Relaxed structures: amorphous SiO2/HfO2 with an oxide layer of 75% U and 25% Sr

Each slab has the added oxide between SiO2 below and HfO2 above. Learned potentials melted, quenched and relaxed it. DFT then relaxed only its middle, for up to 12 steps.

A slab (Hf24O116Si24Sr2U6), relaxed in r2SCAN:
172
Lattice="10.5 0 0 0 10.5 0 0 0 30" pbc="T T F"
O 0.84 8.941 5.076
O 9.098 7.178 5.319
O 3.725 9.862 5.34
O 5.346 7.885 5.395
O 6.382 10.398 5.53
O 1.665 0.791 5.643
O 8.989 4.465 5.581
O 8.192 1.866 5.736
O 2.261 3.598 5.808
O 4.191 5.452 5.772
O 6.791 5.821 5.796
Si 2.143 9.735 5.781
Si 9.937 8.491 5.855
O 8.937 9.77 5.945
Si 5.168 9.394 5.963
Si 8.383 5.905 6.065
Si 7.77 0.373 6.244
Si 5.375 6.476 6.194
Si 1.586 2.216 6.405
Si 9.028 3.075 6.433
O 0.037 2.566 6.611
Si 2.922 4.879 6.599
O 1.899 6.135 6.838
O 2.336 8.826 7.142
O 10.449 7.977 7.31
Si 1.474 7.513 7.618
O 5.347 9.317 7.592
O 8.534 5.994 7.691
O 7.542 0.557 7.84
O 2.355 1.893 7.792
O 5.153 6.781 7.791
O 8.458 3.424 7.931
O 3.437 4.273 8.03
Si 5.214 8.133 8.706
Si 2.932 2.97 8.845
Si 8.52 4.809 8.801
O 1.65 7.353 9.209
Si 7.311 10.223 9.252
O 6.67 8.688 9.371
O 9.957 4.931 9.572
O 1.538 3.171 9.706
O 8.825 10.122 9.792
O 4.023 2.539 9.919
O 4.217 8.019 9.928
O 7.39 4.755 9.957
O 6.454 0.677 10.258
Si 1.271 7.623 10.751
O 0.264 0.988 10.906
O 0.167 8.762 10.89
Si 1.066 2.382 11.036
Si 9.835 10.143 11.027
Si 10.305 5.043 11.15
O 0.968 6.154 11.398
Si 4.007 8.637 11.415
O 4.314 10.197 11.409
Si 3.832 2.911 11.54
Si 7.462 5.172 11.543
Si 5.622 0.662 11.651
O 6.588 6.518 11.659
O 2.491 8.147 11.704
O 0.141 3.542 11.784
O 3.777 4.434 11.885
O 9.002 5.604 11.876
O 2.377 2.167 11.953
O 5.055 2.064 12.163
O 9.058 10.131 12.428
O 7.088 4.117 12.695
O 4.793 7.963 12.656
O 6.525 0.126 12.863
Si 6.217 7.241 13.058
Sr 3.163 6.01 13.386
Si 7.811 9.841 13.427
O 7.372 8.28 13.454
O 1.023 4.85 14.104
O 5.846 6.175 14.197
O 0.395 1.248 14.494
U 0.63 3.101 14.452
O 2.946 2.536 14.591
O 0.258 8.885 14.632
O 9.124 3.288 14.833
U 7.18 4.451 14.85
O 8.552 5.824 14.931
O 8.238 10.3 14.909
O 5.762 3.244 15.251
O 3.621 5.185 15.768
U 10.155 10.014 15.877
O 3.44 8.243 15.966
U 3.579 2.782 16.358
O 1.605 3.456 16.441
O 0.965 6.47 16.495
O 4.479 0.848 16.558
O 8.947 7.994 16.713
O 2.002 0.903 16.834
O 7.153 4.982 16.912
U 9.385 6.219 16.991
U 3.017 6.525 17.026
O 9.737 0.846 17.191
Hf 3.263 9.831 17.234
O 0.869 9.212 17.445
O 9.877 4.524 17.624
O 4.759 3.378 17.902
Sr 6.397 1.058 18.049
O 2.741 7.842 18.477
Hf 0.907 1.133 18.555
O 4.99 6.487 18.563
O 4.844 9.565 18.586
O 2.543 5.386 18.689
O 7.371 3.07 18.926
Hf 6.282 4.731 18.866
O 7.64 6.48 18.924
O 7.529 9.556 18.878
O 2.219 2.747 18.977
O -0.001 6.574 19.048
O 2.381 10.208 19.12
Hf 0.829 4.376 19.296
Hf 6.16 8.097 19.27
O 10.237 2.566 19.429
Hf 0.871 8.491 19.444
O 10.369 10.315 19.714
O 4.801 1.274 20.245
O 4.714 4.605 20.358
Hf 3.558 6.34 20.381
Hf 3.544 2.827 20.518
Hf 8.574 3.022 20.492
Hf 8.61 9.822 20.524
Hf 3.77 10.085 20.549
Hf 8.891 6.426 20.557
O 9.913 4.678 20.699
O 4.716 8.091 20.693
O 9.869 8.181 20.812
O 7.808 1.157 20.95
O 7.39 4.749 20.892
O 2.15 8.037 20.944
O 2.148 4.646 20.977
O 7.36 8.102 20.991
O 2.362 1.165 21.094
O 3.377 2.896 22.636
O 8.625 2.908 22.628
O 3.378 6.402 22.634
O 8.628 6.394 22.627
O 3.375 9.899 22.635
O 8.623 9.895 22.627
O 0.851 2.901 22.822
O 6.099 2.901 22.822
O 0.854 6.402 22.827
O 6.102 6.399 22.82
O 0.849 9.901 22.822
O 6.097 9.901 22.823
Hf 1.968 1.15 23.118
Hf 7.215 1.15 23.11
Hf 7.222 4.65 23.113
Hf 1.971 4.65 23.118
Hf 1.97 8.151 23.12
Hf 7.217 8.15 23.11
Hf 4.636 2.898 24.218
Hf 9.883 2.9 24.212
Hf 4.639 6.398 24.216
Hf 9.883 6.397 24.214
Hf 4.633 9.898 24.219
Hf 9.881 9.898 24.211
O 0.532 1.149 24.64
O 3.342 1.149 24.59
O 5.785 1.15 24.642
O 8.591 1.151 24.576
O 0.536 4.648 24.642
O 5.789 4.649 24.64
O 3.347 4.651 24.588
O 8.594 4.652 24.589
O 5.787 8.148 24.639
O 8.593 8.147 24.579
O 0.533 8.151 24.643
O 3.345 8.151 24.591

A slab (Hf24O116Si24Sr2U6), relaxed in r2SCAN:
172
Lattice="10.5 0 0 0 10.5 0 0 0 30" pbc="T T F"
O 9.739 0.756 5.041
O 1.187 9.284 5.17
O 9.006 8.667 5.369
O 8.738 3.546 5.468
O 8.251 6.157 5.452
Si 10.173 9.781 5.627
O 2.245 6.961 5.827
O 3.973 8.956 5.77
O 6.047 0.08 5.886
Si 9.345 2.083 5.951
O 5.645 2.652 5.977
O 3.972 4.904 5.977
O 6.487 8.022 6.039
Si 2.411 8.58 6.042
Si 8.047 7.609 6.166
Si 8.325 4.835 6.389
Si 5.438 9.182 6.445
O 3.032 2.526 6.495
O 0.265 2.458 6.617
Si 4.377 3.445 6.609
Si 6.451 1.424 6.689
O 8.058 1.578 6.812
Si 2.793 5.747 6.756
Si 1.647 2.975 7.25
O 1.712 4.614 7.228
O 6.914 4.845 7.236
O 10.213 9.863 7.248
O 9.506 5.06 7.502
O 2.159 9.079 7.578
O 8.411 7.379 7.775
O 3.34 6.514 8.068
O 5.422 9.258 8.088
O 5.941 1.275 8.222
O 4.755 3.789 8.169
O 0.404 7.352 8.171
Si 0.667 8.96 8.192
Si 9.608 6.411 8.4
Si 6.05 4.673 8.617
O 1.731 2.239 8.679
Si 5.24 0.038 9.07
O 5.621 6.108 9.227
Si 4.067 6.501 9.526
O 3.651 0.16 9.566
O 6.99 3.865 9.609
O 0.997 9.517 9.67
O 9.612 5.901 9.949
Si 1.607 2.571 10.259
O 3.427 5.274 10.337
O 6.23 10.313 10.309
Si 2.263 10.292 10.373
O 0.351 3.57 10.477
O 3.939 7.754 10.556
O 3.095 2.864 10.842
O 1.376 1.09 10.94
Si 9.88 4.76 11.11
Si 6.972 3.623 11.202
Si 3.821 4.18 11.45
Si 7.046 0.453 11.539
O 7.084 2.061 11.466
O 5.442 4.086 11.689
O 8.397 4.306 11.659
O 8.568 10.444 11.717
O 2.576 9.542 11.76
Si 3.307 8.106 12.067
O 0.272 5.295 12.348
O 2.153 7.035 12.442
O 2.926 4.54 12.743
O 6.152 0.078 12.836
O 10.078 2.166 12.85
U 10.271 0.369 12.954
Si 1.718 5.604 13.06
O 4.28 8.287 13.319
O 10.492 9.169 13.387
O 7.037 5.373 14.122
O 6.172 2.625 14.408
O 8.56 0.909 14.58
O 1.552 5.494 14.657
U 6.313 0.783 14.763
O 0.558 1.139 15.007
O 4.223 4.431 15.216
O 4.266 0.344 15.335
O 6.471 9.371 15.402
U 4.307 8.664 15.513
U 9.663 2.344 15.593
U 6.145 4.88 15.597
O 5.107 6.877 15.701
O 8.607 7.219 15.67
O 2.427 8.487 15.671
Hf 2.467 4.184 16.131
Sr 0.567 7.137 16.244
O 8.06 3.443 16.251
O 0.421 3.632 16.259
O 6.233 1.194 16.81
O 3.024 2.463 16.897
U 7.933 8.019 17.215
O 9.383 9.356 17.177
O 5.789 4.086 17.401
O 9.051 1.471 17.484
O 2.279 5.558 17.492
O 4.525 9.382 17.487
Hf 4.184 1.013 17.555
O 6.776 6.39 17.583
Hf 7.201 2.459 18.024
O 9.474 6.765 18.202
Hf 9.33 0.099 18.998
O 2.884 0.406 18.974
O 5.321 1.976 18.991
O 7.765 9.17 19.057
Hf 5.792 5.37 19.221
O 7.663 4.085 19.276
O 4.349 6.667 19.318
O 4.051 4.174 19.431
O 0.644 9.709 19.358
O 0.533 4.681 19.53
Hf 2.582 5.57 19.497
O 7.991 1.507 19.734
Hf 9.14 5.601 19.755
O 0.292 1.491 19.951
Si 1.712 0.54 20.099
Sr 4.06 8.88 20.095
O 7.202 6.556 20.204
O 1.953 7.268 20.313
O 2.409 1.915 20.915
Hf 4.277 2.806 20.909
Hf 0.733 3.275 20.949
O 9.555 7.053 21.047
Hf 0.541 8.421 20.964
Hf 7.623 8.384 20.983
Hf 7.377 2.88 21.089
O 5.88 4.346 21.231
O 9.271 9.696 21.271
O 2.055 9.937 21.344
O 9.3 4.06 21.383
O 2.362 4.451 21.386
O 6.018 9.369 21.382
O 5.833 1.79 21.546
O 4.13 8.475 23.049
O 0.595 3.223 23.054
O 4.12 3.224 23.056
O 7.608 3.221 23.059
O 0.61 8.473 23.052
O 7.62 8.472 23.054
O 0.611 0.501 23.245
O 4.115 0.502 23.243
O 7.614 0.502 23.252
O 0.612 5.749 23.252
O 4.118 5.75 23.253
O 7.614 5.752 23.258
Hf 2.362 4.643 23.537
Hf 5.865 4.637 23.545
Hf 9.36 4.636 23.543
Hf 2.364 9.892 23.529
Hf 5.866 9.888 23.533
Hf 9.361 9.887 23.535
Hf 0.607 1.974 24.637
Hf 4.112 1.973 24.638
Hf 7.61 1.974 24.645
Hf 0.616 7.226 24.638
Hf 4.12 7.228 24.637
Hf 7.618 7.228 24.644
O 2.354 3.273 25.004
O 5.859 3.271 25.022
O 9.353 3.271 25.02
O 2.371 8.526 25.001
O 5.87 8.524 25.012
O 9.366 8.523 25.015
O 2.361 0.833 25.055
O 5.857 0.828 25.06
O 9.362 0.828 25.062
O 2.366 6.086 25.061
O 5.865 6.082 25.069
O 9.369 6.081 25.067

A slab (Hf24O116Si24Sr2U6), relaxed in r2SCAN:
172
Lattice="10.5 0 0 0 10.5 0 0 0 30" pbc="T T F"
O 0.157 7.94 5.225
O 8.508 2.124 5.258
O 2.84 7.321 5.308
O 8 7.351 5.269
O 0.565 1.267 5.412
O 2.162 9.77 5.422
O 5.884 2.443 5.497
O 5.411 6.386 5.473
O 3.276 1.653 5.629
O 7.429 4.682 5.626
O 9.048 9.944 5.623
Si 1.643 8.293 5.805
Si 9.534 1 5.891
Si 7.337 3.072 5.931
Si 6.974 6.236 5.944
Si 9.2 8.319 5.875
Si 1.981 0.748 6.037
Si 3.934 6.487 6.167
Si 4.66 1.943 6.447
O 3.195 5.057 6.392
O 4.979 0.571 7.263
O 1.437 8.235 7.402
O 9.583 1.3 7.494
O 7.467 2.858 7.539
O 4.41 3.12 7.536
O 7.012 6.582 7.546
O 9.196 7.953 7.477
O 4.149 7.168 7.609
O 1.915 0.639 7.683
Si 3.121 4.091 7.68
O 1.792 3.168 7.812
O 7.395 0.229 8.109
Si 8.22 1.629 8.297
Si 5.835 0.018 8.516
Si 8.152 7.243 8.506
O 5.668 8.924 8.585
Si 1.863 1.843 8.775
Si 4.388 8.026 8.927
O 3.302 4.956 9.002
Si 1.605 8.429 8.969
O 3.105 9.005 9.248
O 8.851 6.157 9.544
O 0.325 9.259 9.508
O 8.103 8.557 9.557
O 0.569 1.695 9.767
O 3.127 1.801 9.774
O 8.472 2.078 9.811
O 1.566 7.022 9.76
O 5.331 0.531 9.955
O 4.641 7.002 10.123
Si 4.225 5.406 10.277
Si 9.458 9.012 10.343
O 5.477 4.526 10.488
Si 9.764 1.552 10.675
Si 4.097 1.111 10.882
O 9.35 10.489 11.093
Si 9.329 6.244 11.156
Si 1.752 6.397 11.23
O 0.354 5.526 11.404
O 3.05 5.484 11.441
O 9.623 7.854 11.467
Sr 7.174 3.643 11.639
O 4.988 2.088 11.845
O 1.842 3.162 11.768
O 3.24 0.233 11.968
O 9.608 2.42 12.014
O 8.404 5.504 12.16
O 1.817 7.512 12.392
U 0.777 3.566 13.118
O 7.014 1.187 13.324
Si 5.59 1.844 13.345
O 0.909 1.379 13.515
Sr 9.197 0.309 13.598
Hf 2.482 0.302 13.862
O 5.59 3.348 14.011
Si 1.608 7.609 13.994
O 1.23 9.19 14.208
O 4.358 1.279 14.268
O 2.496 3.973 14.342
O 0.613 6.416 14.467
O 10.066 3.836 14.566
O 3.011 7.321 14.777
O 5.568 7.773 15.107
Hf 3.996 3.158 15.217
O 8.604 6.346 15.357
O 2.338 1.556 15.637
Si 4.079 8.133 15.658
O 3.527 9.671 15.742
O 5.242 5.045 16.08
U 10.075 5.511 16.167
U 6.47 6.417 16.505
O 7.666 2.245 17.136
O 0.653 4.239 17.096
O 0.603 7.147 17.076
O 7.472 7.901 17.111
Hf 2.765 0.452 17.174
O 4.217 2.456 17.184
O 4.31 7.615 17.192
O 7.878 4.903 17.323
O 1.381 10.008 18.325
U 7.805 3.139 18.682
O 3.869 10.236 18.735
O 2.356 1.864 18.796
O 9.732 1.85 18.77
Hf 0.588 8.11 18.78
O 5.812 4.342 18.862
O 6.094 6.877 18.907
O 9.337 6.941 18.925
O 9.348 9.488 18.889
O 5.938 1.868 19.096
U 4.215 3.034 19.142
O 9.568 4.323 19.105
O 2.561 4.474 19.059
Hf 4.444 8.204 19.139
O 6.171 9.447 19.095
Hf 0.783 3.217 19.211
O 2.508 7.578 19.256
Hf 7.747 8.155 19.293
Hf 2.522 0.219 20.315
U 9.606 0.397 20.36
Hf 5.891 0.34 20.467
O 7.876 1.458 20.473
Hf 6.021 5.6 20.524
Hf 9.465 5.706 20.542
Hf 2.461 5.898 20.546
O 0.658 6.816 20.624
O 4.101 1.535 20.719
O 0.817 1.589 20.689
O 4.334 6.753 20.71
O 7.678 4.191 20.781
O 7.701 6.785 20.866
O 0.754 9.539 20.863
O 4.332 4.192 20.951
O 0.797 4.28 20.954
O 4.226 9.459 20.984
O 7.836 9.493 20.977
O 2.513 0.117 22.61
O 6.011 0.124 22.606
O 9.508 0.12 22.607
O 2.513 5.368 22.61
O 6.01 5.375 22.608
O 9.511 5.369 22.606
O 2.51 2.839 22.802
O 6.01 2.847 22.8
O 9.511 2.842 22.802
O 2.51 8.089 22.804
O 6.01 8.097 22.807
O 9.511 8.092 22.797
Hf 0.762 3.956 23.092
Hf 4.26 3.96 23.091
Hf 7.761 3.961 23.089
Hf 0.761 9.206 23.089
Hf 4.259 9.209 23.094
Hf 7.761 9.211 23.09
Hf 2.51 1.37 24.194
Hf 6.01 1.374 24.19
Hf 9.509 1.371 24.192
Hf 2.51 6.62 24.195
Hf 6.01 6.623 24.195
Hf 9.51 6.622 24.189
O 0.759 0.076 24.56
O 4.262 0.078 24.567
O 7.761 0.078 24.565
O 0.76 2.518 24.621
O 4.26 2.519 24.618
O 7.759 2.521 24.615
O 0.76 5.326 24.563
O 4.261 5.327 24.566
O 7.761 5.328 24.563
O 0.757 7.769 24.618
O 4.258 7.769 24.622
O 7.763 7.771 24.617

A slab (Hf24O116Si24Sr2U6), relaxed in r2SCAN:
172
Lattice="10.5 0 0 0 10.5 0 0 0 31" pbc="T T F"
O 2.934 7.616 5.494
O 2.021 5.082 5.647
O 2.283 10.496 5.862
O 10.009 3.853 6.012
O 4.697 5.555 6.052
Si 3.159 6.142 6.177
O 1.854 2.555 6.267
O 7.084 4.106 6.268
Si 1.091 3.98 6.445
Si 2.674 8.983 6.375
O 6.705 0.15 6.626
Si 2.622 1.268 6.845
O 4.266 1.364 6.833
O 9.384 10.019 6.822
Si 8.585 3.684 6.859
Si 6.032 5.204 6.942
O 4.204 9.258 6.953
Si 5.177 0.056 7.232
O 8.49 2.088 7.202
O 6.965 6.523 7.195
O 1.292 8.655 7.207
Si 8.154 0.487 7.353
O 9.471 7.399 7.425
Si 10.236 8.835 7.618
O 2.877 6.383 7.765
O 1.141 4.42 8.012
O 8.774 4.814 8.039
Si 8.352 6.4 8.058
O 2.164 1.002 8.405
O 5.543 4.683 8.415
Si 2.068 5.465 8.828
O 5.476 10.496 8.795
O 8.065 0.122 8.931
O 10.206 9.215 9.199
Si 4.539 4.067 9.637
O 8.18 6.648 9.64
O 4.108 2.445 9.746
O 3.044 4.642 9.707
O 1.098 6.457 9.724
Si 6.787 0.129 9.879
Si 2.867 1.287 9.909
O 7.45 4.199 10.429
O 6.693 1.613 10.526
Si 9.408 9.494 10.611
O 3.528 10.371 10.556
O 9.283 2.394 10.768
O 1.644 1.689 10.865
O 5.059 4.903 10.928
Si 7.923 5.683 10.925
O 7.65 9.564 10.899
Si 7.764 2.737 11.04
Si 0.81 7.284 11.111
O 4.474 7.711 11.103
O 10.125 0.211 11.317
O 1.935 8.431 11.285
O 9.864 8.064 11.357
Si 3.432 8.973 11.402
Si 0.156 1.9 11.607
Si 5.196 6.328 11.703
O 6.813 6.539 11.757
O 0.564 3.589 11.965
O 9.121 5.417 11.95
O 0.998 6.231 12.327
Si 0.044 4.932 12.609
O 7.411 2.852 12.655
O 3.643 9.33 13.012
O 10.498 1.609 13.236
O 4.707 6.004 13.19
O 5.63 0.581 13.356
O 6.102 8.616 13.738
Si 4.911 9.759 13.962
O 4.648 3.046 14.139
U 8.056 8.487 14.125
O 8.331 0.192 14.19
O 10.267 4.883 14.237
U 6.626 2.121 14.348
O 2.531 4.976 14.365
O 9.846 8.472 14.351
Si 9.681 1.167 14.525
O 7.923 6.623 14.777
U 4.443 4.854 14.918
Sr 1.858 8.98 15.05
O 8.767 2.484 15.063
O 6.674 4.128 15.186
O 0.19 0.475 15.545
Hf 8.681 4.657 15.537
O 4.396 9.905 15.462
O 4.654 6.697 15.663
Hf 1.323 4.949 15.99
O 0.859 6.856 16.006
O 6.223 1.388 16.073
O 6.938 8.786 16.308
O 10.17 4.107 16.721
O 3.267 4.284 16.694
O 8.071 5.716 17.215
U 6.201 7.109 17.169
Hf 5.589 10.372 17.358
O 1.882 8.938 17.564
Sr 0.685 0.605 17.802
O 5.452 5.517 17.807
Hf 0.49 7.518 17.876
O 4.726 8.587 17.865
O 9.51 8.782 18.007
O 1.628 5.494 18.056
O 4.153 0.812 18.306
O 7.147 0.217 18.712
O 7.383 3.304 18.675
U 3.213 4.896 19.046
O 6.996 7.805 18.953
O 2.016 3.033 19.248
U 8.346 4.904 19.295
O 9.8 6.362 19.408
O 1.635 7.361 19.519
Hf 3.203 8.684 19.452
O 9.637 0.423 19.62
O 9.747 3.291 19.559
Hf 8.338 9.222 19.602
O 4.161 6.68 19.74
Hf 3.403 1.641 19.923
O 4.413 3.641 19.89
O 2.084 10.41 19.875
Hf 8.172 1.868 19.994
O 6.922 5.774 20.308
O 4.868 9.241 20.573
O 10.134 8.662 20.874
O 2.018 5.057 21.036
Hf 0.629 3.442 21.059
Hf 5.79 7.307 21.105
Hf 0.627 6.882 21.18
Hf 0.411 0.013 21.284
O 7.483 3.494 21.28
O 7.414 0.755 21.376
O 1.902 1.745 21.426
O 7.317 8.748 21.409
O 4.609 1.498 21.527
O 2.586 8.181 21.498
O 9.889 5.061 21.621
O 9.857 1.775 21.671
Hf 5.77 10.316 22.238
O 4.796 5.589 22.334
Hf 5.771 3.506 22.471
O 7.187 6.715 22.723
O 5.176 8.3 22.937
O 1.648 10.108 22.935
O 1.284 3.464 23.061
O 1.502 6.724 23.075
O 9.659 10.083 23.059
Hf 2.86 1.472 23.197
Hf 8.466 1.329 23.349
O 3.908 3.29 23.35
Hf 8.499 5.152 23.315
O 9.545 6.942 23.313
Hf 2.803 5.085 23.375
Hf 3.091 8.508 23.384
O 6.548 2.077 23.466
O 9.154 3.248 23.554
O 4.087 10.432 23.622
Hf 8.162 8.451 23.72
O 7.158 10.245 23.718
O 6.59 4.664 24.095
Hf 5.716 6.528 24.174
O 3.721 6.675 24.435
Hf 0.467 10.181 24.648
Hf 0.291 3.296 24.755
Hf 0.405 6.834 24.774
O 1.679 1.513 24.86
O 9.675 1.331 25.042
O 1.76 8.56 25.014
O 1.671 4.939 25.083
O 9.695 5.122 25.095
O 6.992 7.655 25.125
O 9.733 8.592 25.199

A slab (Hf24O116Si24Sr2U6), relaxed in r2SCAN:
172
Lattice="10.5 0 0 0 10.5 0 0 0 30" pbc="T T F"
O 0.076 7.246 5.046
O 2.615 6.814 5.222
O 3.907 4.44 5.627
O 7.717 6.801 5.575
O 5.443 2.107 5.713
O 1.752 9.341 5.688
O 6.523 4.466 5.764
Si 1.427 7.761 5.798
O 3.986 0.092 5.872
O 5.176 6.732 5.864
Si 9.23 7.217 5.975
Si 3.738 6.014 6.055
O 6.92 10.473 6.058
Si 5.208 3.607 6.19
O 9.103 8.836 6.161
Si 6.545 5.991 6.331
Si 5.449 0.635 6.392
Si 2.524 10.424 6.62
O 1.488 1.186 6.846
Si 8.323 10.082 6.829
O 9.348 0.839 7.031
O 9.539 5.99 7.019
O 10.342 3.313 7.06
O 1.266 7.563 7.414
Si 0.108 1.765 7.54
O 3.376 6.123 7.64
O 5.057 3.62 7.806
Si 10.142 4.735 7.84
O 5.37 0.556 8.011
O 6.45 5.825 7.982
O 2.964 9.984 8.139
O 7.96 9.428 8.255
Si 2.001 6.512 8.411
O 1.083 5.178 8.451
Si 5.653 4.68 8.869
Si 4.172 0.146 9.017
O 9.104 4.409 8.988
O 0.257 1.842 9.123
O 6.728 3.863 9.808
O 2.237 7.222 9.807
Si 8.354 9.258 9.843
O 3.571 1.419 9.877
O 4.609 5.258 9.973
O 4.673 9.573 10.104
O 9.513 10.338 10.129
Si 8.272 3.95 10.257
Si 9.969 1.364 10.442
O 8.798 7.763 10.421
O 8.798 2.484 10.786
O 7.167 9.761 10.78
O 8.516 5.156 11.324
Si 5.681 10 11.313
Si 3.972 1.799 11.416
O 0.362 6.379 11.431
Si 1.846 7.068 11.373
Si 4.214 4.999 11.537
Si 9.262 6.599 11.508
O 5.445 1.103 11.603
O 0.498 1.232 11.633
O 3.847 3.395 11.698
O 2.955 5.973 11.926
O 1.732 8.548 12.024
O 5.468 5.237 12.538
O 3.073 1.101 12.6
O 5.446 9.077 12.584
Hf 1.456 10.419 12.753
O 8.899 6.979 13.064
O 6.166 3 13.959
Si 5.976 4.593 13.966
O 7.501 10.467 14.018
O 0.191 0.607 14.175
O 7.466 5.17 14.367
U 6.604 8.903 14.389
Sr 8.382 2.192 14.541
Si 8.68 6.245 14.54
O 5.773 7.355 14.642
O 2.15 9.665 14.58
Sr 3.965 2.31 14.846
O 4.73 4.823 15.028
O 4.678 9.796 15.207
O 9.899 5.454 15.269
O 3.206 7.345 15.273
O 8.267 7.551 15.407
Si 3.289 8.932 15.46
Hf 0.852 0.104 15.968
O 2.272 4.647 16.165
O 9.563 1.159 16.531
O 2.167 1.59 16.493
O 10.326 9.076 16.58
O 6.842 9.505 16.634
U 3.721 5.826 16.682
O 5.292 1.687 16.919
O 3.051 9.487 16.966
Hf 0.33 5.298 17.082
Hf 8.58 8.499 17.237
O 7.984 3.074 17.281
Hf 4.967 10.277 17.329
O 5.709 4.742 17.489
O 1.737 6.67 17.546
O 4.753 7.264 17.453
O 0.393 3.337 17.717
O 9.493 6.687 17.822
U 9.309 1.927 18.32
Hf 2.263 2.215 18.385
U 6.085 3.126 18.42
O 3.69 3.615 18.45
O 7.173 7.194 18.404
O 3.601 0.786 18.911
O 0.568 0.881 18.9
O 8.78 9.773 18.898
O 7.128 1.437 19.111
O 1.499 8.857 19.072
O 5.466 9.461 19.119
O 3.508 5.981 19.192
O 0.41 5.328 19.349
O 7.592 4.788 19.383
Hf 5.268 7.353 19.572
U 1.672 7.07 19.67
U 8.419 6.453 19.818
O 9.546 2.845 20.064
O 5.381 3.205 20.306
O 2.055 3.103 20.38
O 10.173 7.865 20.371
O 3.585 8.218 20.366
Hf 0.123 9.921 20.366
Hf 7.237 10.105 20.429
Hf 3.807 4.422 20.523
O 7.019 8.126 20.607
Hf 3.795 10.193 20.575
Hf 0.394 4.005 21.018
O 5.297 5.851 20.972
O 1.907 0.066 21.192
O 9.024 0.232 21.223
O 2.013 5.548 21.249
O 5.543 0.326 21.275
O 9.274 5.391 21.287
O 7.311 1.95 22.9
O 0.314 1.955 22.903
O 3.805 1.954 22.902
O 0.317 7.202 22.884
O 3.8 7.203 22.885
O 7.311 7.196 22.882
O 0.313 4.673 23.096
O 3.812 4.673 23.096
O 7.312 4.668 23.086
O 0.315 9.927 23.086
O 3.811 9.927 23.086
O 7.313 9.923 23.079
Hf 2.063 0.546 23.383
Hf 5.563 0.54 23.378
Hf 9.064 0.54 23.379
Hf 2.062 5.79 23.374
Hf 5.563 5.784 23.369
Hf 9.062 5.784 23.369
Hf 0.312 3.203 24.49
Hf 3.812 3.204 24.489
Hf 7.312 3.201 24.486
Hf 0.314 8.45 24.47
Hf 7.313 8.449 24.465
Hf 3.811 8.452 24.471
O 2.061 7.157 24.849
O 5.561 7.156 24.836
O 9.064 7.153 24.837
O 2.062 1.908 24.865
O 5.563 1.905 24.856
O 9.062 1.903 24.858
O 5.566 4.35 24.908
O 9.059 4.348 24.907
O 2.062 4.352 24.909
O 2.063 9.6 24.902
O 5.565 9.596 24.897
O 9.061 9.593 24.895
